Relaxed crystal structures

Ba2Lu2O5 (Ima2), relaxed in r2SCAN+rVV10:
{"group": "Ima2", "cell": {"a": 16.53, "b": 6.3, "c": 6.116}, "sites": [["Ba", "8c", 0.107, 0.0216, 0], ["Lu", "4a", 0, 0, 0.4928], ["Lu", "4b", 0.25, 0.5679, 0.0311], ["O", "4b", 0.25, 0.6387, 0.3672], ["O", "8c", 0.012, 0.7453, 0.2459], ["O", "8c", 0.137, 0.0657, 0.4696]]}

Ca2Al2O5 (Ima2), relaxed in r2SCAN+rVV10:
{"group": "Ima2", "cell": {"a": 14.337, "b": 5.387, "c": 5.21}, "sites": [["Ca", "8c", 0.1073, 0.0242, 0], ["Al", "4a", 0, 0, 0.4934], ["Al", "4b", 0.25, 0.5741, 0.0428], ["O", "4b", 0.25, 0.6355, 0.3801], ["O", "8c", 0.0105, 0.7476, 0.2446], ["O", "8c", 0.141, 0.0564, 0.4785]]}

Sr2ScGaO5 (Ima2), relaxed in r2SCAN+rVV10:
{"group": "Ima2", "cell": {"a": 15.068, "b": 5.91, "c": 5.68}, "sites": [["Sr", "8c", 0.1117, 0.0199, 0], ["Sc", "4a", 0, 0, 0.493], ["Ga", "4b", 0.25, 0.5711, 0.0222], ["O", "4b", 0.25, 0.6583, 0.344], ["O", "8c", 0.0124, 0.7462, 0.2453], ["O", "8c", 0.1438, 0.0673, 0.4692]]}

Ba5P2O2 (Ima2), relaxed in r2SCAN+rVV10:
{"group": "Ima2", "cell": {"a": 20.516, "b": 7.508, "c": 7.193}, "sites": [["Ba", "4b", 0.25, 0.1206, 0], ["Ba", "8c", 0.0138, 0.2445, 0.1452], ["Ba", "8c", 0.1409, 0.5624, 0.9265], ["P", "8c", 0.1084, 0.5197, 0.3877], ["O", "4a", 0, 0, 0.4015], ["O", "4b", 0.25, 0.0677, 0.3559]]}

Ba2InGaO5 (Imma), relaxed in r2SCAN+rVV10:
{"group": "Imma", "cell": {"a": 5.922, "b": 15.471, "c": 6.122}, "sites": [["Ba", "8h", 0, 0.1194, 0.5049], ["In", "4a", 0, 0, 0], ["Ga", "4e", 0, 0.25, 0.0637], ["O", "4c", 0.25, 0.25, 0.25], ["O", "8g", 0.25, 0.0116, 0.25], ["O", "8h", 0, 0.1454, 0.9282]]}

Ba2In2O5 (Ima2), relaxed in r2SCAN+rVV10:
{"group": "Ima2", "cell": {"a": 16.676, "b": 6.107, "c": 5.959}, "sites": [["Ba", "8c", 0.109, 0.0142, 0], ["In", "4a", 0, 0, 0.4951], ["In", "4b", 0.25, 0.5619, 0.0252], ["O", "4b", 0.25, 0.6327, 0.3683], ["O", "8c", 0.0081, 0.7457, 0.2488], ["O", "8c", 0.1368, 0.0536, 0.4732]]}
